Relaxed structures: Fd-3m LuRh2(100) on R-3m LiPb(11-20)

2 cells of LuRh2(100) on 3 of LiPb(11-20), with [011] along [1-102]; the film is strained by +1.1% and −4.6% in the plane and +2.3% along its normal. The learned potential PET-MAD placed the film on the substrate, for up to three pairs of terminations. DFT then relaxed up to 6 Å on each side of the interface, with the rest of the substrate held and the rest of the film rigid, and the same atoms of each slab alone.

The interface (15 Li, 14 Lu, 15 Pb and 28 Rh atoms), relaxed in r2SCAN+rVV10:
72
Lattice="0.019 4.9863 0 -10.5634 0 0 0 0 38.4" pbc="T T F"
Li -7.048 0.011 7.051
Li -3.527 0.011 7.051
Li -0.006 0.011 7.051
Pb -8.802 2.506 7.054
Pb -5.281 2.506 7.054
Pb -1.76 2.506 7.054
Pb -8.808 0.013 9.496
Pb -5.287 0.013 9.496
Pb -1.766 0.013 9.496
Li -7.035 2.507 9.581
Li -3.514 2.507 9.581
Li 0.007 2.507 9.581
Li -7.042 0 12.022
Li -3.521 0 12.022
Li 0 0 12.022
Pb -8.793 2.493 12.022
Pb -5.272 2.493 12.022
Pb -1.751 2.493 12.022
Pb -8.836 0.02 14.318
Pb -5.202 0.021 14.339
Pb -1.745 0.013 14.287
Li -7.009 2.522 14.634
Li -3.485 2.509 14.665
Li -0.024 2.504 14.67
Li -7.018 0.048 16.488
Li -0.068 4.977 16.637
Li -3.233 0.007 16.681
Pb -8.36 2.556 17.727
Pb -5.245 2.558 17.735
Pb -1.489 2.491 17.888
Rh -6.759 0.068 18.924
Rh -1.499 4.985 18.91
Lu -9.423 0.077 19.656
Lu -4.131 0.075 19.701
Rh -8.043 2.566 20.466
Rh -5.488 2.576 20.486
Rh -2.771 2.56 20.5
Rh -0.196 2.578 20.501
Lu -6.783 0.078 21.521
Lu -1.486 0.079 21.529
Rh -9.392 1.317 22.337
Rh -4.15 1.316 22.348
Rh -9.373 3.824 22.339
Rh -4.127 3.821 22.349
Lu -1.473 2.571 23.341
Lu -6.757 2.57 23.38
Rh -0.156 0.075 24.249
Rh -8.1 0.08 24.275
Rh -5.436 0.073 24.273
Rh -2.813 0.08 24.255
Lu -9.392 2.571 25.175
Lu -4.11 2.571 25.175
Rh -6.753 1.321 26.144
Rh -1.472 1.321 26.144
Rh -6.75 3.815 26.138
Rh -1.469 3.815 26.138
Lu -9.437 0.077 27.122
Lu -4.155 0.077 27.122
Rh -8.085 2.571 28.046
Rh -2.803 2.571 28.046
Rh -5.438 2.574 28.055
Rh -0.156 2.574 28.055
Lu -6.832 0.075 28.881
Lu -1.55 0.075 28.881
Rh -9.435 1.289 29.902
Rh -4.153 1.289 29.902
Rh -9.414 3.835 29.917
Rh -4.132 3.835 29.917
Lu -6.843 2.567 30.812
Lu -1.562 2.567 30.812
Rh -6.047 0.071 31.391
Rh -0.765 0.071 31.391

The strained slab of Fd-3m LuRh2(100) alone (14 Lu and 28 Rh atoms), relaxed in r2SCAN+rVV10:
42
Lattice="0.019 4.9863 0 -10.5634 0 0 0 0 25.6" pbc="T T F"
Rh -6.753 0.735 6.634
Rh -1.458 4.417 6.633
Lu -9.398 0.084 7.211
Lu -4.117 0.081 7.212
Rh -8.029 2.584 8.103
Rh -5.469 2.587 8.104
Rh -2.746 2.563 8.1
Rh -0.186 2.573 8.108
Lu -6.758 0.001 9.049
Lu -1.476 0.165 9.048
Rh -9.369 1.322 9.936
Rh -4.137 1.319 9.932
Rh -9.404 3.832 9.935
Rh -4.073 3.829 9.935
Lu -6.742 2.535 10.915
Lu -1.46 2.618 10.914
Rh -8.078 0.06 11.85
Rh -5.431 0.056 11.844
Rh -2.796 0.112 11.849
Rh -0.149 0.108 11.845
Lu -9.379 2.577 12.757
Lu -4.097 2.577 12.757
Rh -6.74 1.327 13.725
Rh -1.458 1.327 13.725
Rh -6.737 3.821 13.72
Rh -1.455 3.821 13.72
Lu -9.424 0.083 14.703
Lu -4.142 0.083 14.703
Rh -8.071 2.577 15.628
Rh -5.424 2.58 15.637
Rh -2.79 2.577 15.628
Rh -0.143 2.58 15.637
Lu -6.818 0.082 16.463
Lu -1.537 0.082 16.463
Rh -9.421 1.295 17.484
Rh -4.14 1.295 17.484
Rh -9.4 3.841 17.499
Rh -4.119 3.841 17.499
Lu -6.83 2.574 18.394
Lu -1.548 2.574 18.394
Rh -6.034 0.078 18.973
Rh -0.752 0.078 18.973

The interface (15 Li, 14 Lu, 15 Pb and 28 Rh atoms), relaxed in r2SCAN+rVV10:
72
Lattice="0.019 4.9863 0 -10.5634 0 0 0 0 38.4" pbc="T T F"
Li -7.048 0.011 7.164
Li -3.527 0.011 7.164
Li -0.006 0.011 7.164
Pb -8.802 2.506 7.166
Pb -5.281 2.506 7.166
Pb -1.76 2.506 7.166
Pb -8.808 0.013 9.609
Pb -5.287 0.013 9.609
Pb -1.766 0.013 9.609
Li -7.035 2.507 9.694
Li -3.514 2.507 9.694
Li 0.007 2.507 9.694
Li -7.042 0 12.134
Li -3.521 0 12.134
Li 0 0 12.134
Pb -8.793 2.493 12.134
Pb -5.272 2.493 12.134
Pb -1.751 2.493 12.134
Li -7.032 2.424 14.44
Li -3.572 2.429 14.451
Li -10.447 2.409 14.566
Pb -5.303 4.945 14.649
Pb -1.734 4.908 14.592
Pb -8.707 4.919 14.804
Pb -2.048 2.447 16.844
Pb -5.338 2.521 16.889
Li -8.48 2.596 16.904
Li -0.065 4.726 17.053
Pb -8.038 0.177 18.358
Li -2.722 0.1 18.515
Rh -6.672 2.743 19.235
Rh -3.972 2.693 19.202
Rh -9.358 2.769 19.319
Rh -1.302 2.75 19.336
Lu -5.327 0.223 20.006
Lu -0.107 0.259 20.203
Rh -7.979 1.45 21.081
Rh -2.697 1.482 21.103
Rh -2.704 3.987 21.099
Rh -7.975 3.96 21.159
Lu -5.338 2.727 21.981
Lu -0.029 2.744 22.113
Rh -4.03 0.243 22.979
Rh -1.375 0.246 22.993
Rh -9.299 0.257 23.003
Rh -6.632 0.254 22.971
Lu -7.937 2.739 23.883
Lu -2.714 2.742 23.864
Rh -5.331 1.494 24.879
Rh -0.05 1.494 24.879
Rh -5.328 3.987 24.874
Rh -0.047 3.987 24.874
Lu -7.981 0.251 25.845
Lu -2.699 0.251 25.845
Rh -9.288 2.746 26.78
Rh -6.655 2.747 26.779
Rh -4.006 2.746 26.78
Rh -1.373 2.747 26.779
Lu -5.339 0.249 27.651
Lu -0.057 0.249 27.651
Rh -7.973 1.475 28.672
Rh -2.691 1.475 28.672
Rh -7.969 3.985 28.698
Rh -2.688 3.985 28.698
Lu -5.334 2.741 29.474
Lu -0.052 2.741 29.474
Rh -6.581 0.248 30.515
Rh -1.299 0.248 30.515
Rh -9.383 0.257 30.517
Rh -4.101 0.257 30.517
Lu -7.976 2.73 31.276
Lu -2.695 2.73 31.276

The strained slab of Fd-3m LuRh2(100) alone (14 Lu and 28 Rh atoms), relaxed in r2SCAN+rVV10:
42
Lattice="0.019 4.9863 0 -10.5634 0 0 0 0 25.6" pbc="T T F"
Rh -9.3 2.769 6.85
Rh -6.63 2.763 6.852
Rh -4.018 2.769 6.85
Rh -1.348 2.763 6.852
Lu -5.335 0.273 7.48
Lu -0.053 0.273 7.48
Rh -7.976 1.506 8.636
Rh -2.694 1.506 8.636
Rh -7.958 4.026 8.639
Rh -2.676 4.026 8.639
Lu -5.326 2.767 9.43
Lu -0.044 2.767 9.43
Rh -9.333 0.273 10.454
Rh -6.622 0.276 10.455
Rh -4.051 0.273 10.454
Rh -1.34 0.276 10.455
Lu -7.967 2.767 11.307
Lu -2.685 2.767 11.307
Rh -5.327 1.517 12.361
Rh -0.045 1.517 12.361
Rh -5.324 4.011 12.355
Rh -0.042 4.011 12.355
Lu -7.976 0.274 13.326
Lu -2.695 0.274 13.326
Rh -9.283 2.769 14.261
Rh -6.65 2.77 14.261
Rh -4.001 2.769 14.261
Rh -1.368 2.77 14.261
Lu -5.334 0.272 15.133
Lu -0.052 0.272 15.133
Rh -7.968 1.498 16.154
Rh -2.687 1.498 16.154
Rh -7.965 4.008 16.18
Rh -2.683 4.008 16.18
Lu -5.329 2.764 16.956
Lu -0.048 2.764 16.956
Rh -9.378 0.28 17.998
Rh -6.576 0.271 17.997
Rh -4.096 0.28 17.998
Rh -1.295 0.271 17.997
Lu -7.972 2.753 18.758
Lu -2.69 2.753 18.758

The interface (15 Li, 14 Lu, 15 Pb and 28 Rh atoms), relaxed in r2SCAN+rVV10:
72
Lattice="0.019 4.9863 0 -10.5634 0 0 0 0 38.4" pbc="T T F"
Li -7.048 0.011 7.35
Li -3.527 0.011 7.35
Li -0.006 0.011 7.35
Pb -8.802 2.506 7.352
Pb -5.281 2.506 7.352
Pb -1.76 2.506 7.352
Pb -8.808 0.013 9.795
Pb -5.287 0.013 9.795
Pb -1.766 0.013 9.795
Li -7.035 2.507 9.88
Li -3.514 2.507 9.88
Li 0.007 2.507 9.88
Li -7.042 0 12.32
Li -3.521 0 12.32
Li 0 0 12.32
Pb -8.793 2.493 12.32
Pb -5.272 2.493 12.32
Pb -1.751 2.493 12.32
Pb -5.258 4.608 14.649
Li -10.55 2.191 14.701
Pb -8.727 4.718 14.77
Pb -1.785 4.723 14.775
Li -6.909 2.094 14.948
Li -3.62 2.095 14.952
Li -6.532 4.038 17.135
Li -3.963 4.062 17.12
Pb -8.977 2.694 17.197
Pb -1.523 2.711 17.214
Li -10.516 0.183 17.397
Pb -5.227 1.617 17.747
Lu -7.877 0.742 19.228
Lu -2.572 0.707 19.22
Rh -3.94 3.234 19.849
Rh -6.478 3.227 19.864
Rh -1.178 3.336 19.866
Rh -9.235 3.365 19.852
Lu -5.221 0.745 20.934
Lu -10.506 0.811 20.988
Rh -7.934 2.044 21.732
Rh -2.523 2.032 21.725
Rh -7.792 4.519 21.765
Rh -2.606 4.508 21.768
Lu -10.494 3.301 22.812
Lu -5.212 3.275 22.759
Rh -6.542 0.821 23.643
Rh -3.903 0.812 23.643
Rh -9.181 0.792 23.663
Rh -1.265 0.799 23.661
Lu -7.854 3.3 24.577
Lu -2.572 3.3 24.577
Rh -10.497 2.05 25.545
Rh -5.215 2.05 25.545
Rh -10.494 4.544 25.54
Rh -5.213 4.544 25.54
Lu -7.864 0.806 26.544
Lu -2.582 0.806 26.544
Rh -9.191 3.303 27.435
Rh -6.51 3.299 27.439
Rh -3.909 3.303 27.435
Rh -1.228 3.299 27.439
Lu -10.504 0.806 28.428
Lu -5.222 0.806 28.428
Rh -7.863 2.057 29.279
Rh -2.582 2.057 29.279
Rh -7.847 4.53 29.293
Rh -2.566 4.53 29.293
Lu -10.492 3.298 30.398
Lu -5.21 3.298 30.398
Rh -9.218 0.807 31.06
Rh -6.497 0.806 31.054
Rh -3.936 0.807 31.06
Rh -1.215 0.806 31.054

The strained slab of Fd-3m LuRh2(100) alone (14 Lu and 28 Rh atoms), relaxed in r2SCAN+rVV10:
42
Lattice="0.019 4.9863 0 -10.5634 0 0 0 0 25.6" pbc="T T F"
Lu -7.855 0.792 6.845
Lu -2.591 0.797 6.847
Rh -9.239 3.324 7.613
Rh -6.464 3.324 7.614
Rh -3.957 3.324 7.616
Rh -1.182 3.328 7.611
Lu -10.504 0.823 8.647
Lu -5.223 0.824 8.663
Rh -7.854 2.065 9.429
Rh -2.567 2.062 9.427
Rh -7.848 4.55 9.46
Rh -2.567 4.547 9.462
Lu -10.488 3.318 10.475
Lu -5.206 3.318 10.482
Rh -9.179 0.83 11.354
Rh -6.538 0.83 11.353
Rh -3.896 0.832 11.354
Rh -1.255 0.829 11.353
Lu -7.848 3.322 12.281
Lu -2.566 3.322 12.281
Rh -10.491 2.073 13.249
Rh -5.209 2.073 13.249
Rh -10.488 4.567 13.244
Rh -5.206 4.567 13.244
Lu -7.858 0.829 14.248
Lu -2.576 0.829 14.248
Rh -9.185 3.325 15.139
Rh -6.503 3.322 15.144
Rh -3.903 3.325 15.139
Rh -1.222 3.322 15.144
Lu -10.498 0.828 16.133
Lu -5.216 0.828 16.133
Rh -7.857 2.079 16.983
Rh -2.575 2.079 16.983
Rh -7.841 4.552 16.998
Rh -2.559 4.552 16.998
Lu -10.486 3.32 18.103
Lu -5.204 3.32 18.103
Rh -9.211 0.83 18.765
Rh -6.49 0.828 18.759
Rh -3.93 0.83 18.765
Rh -1.209 0.828 18.759
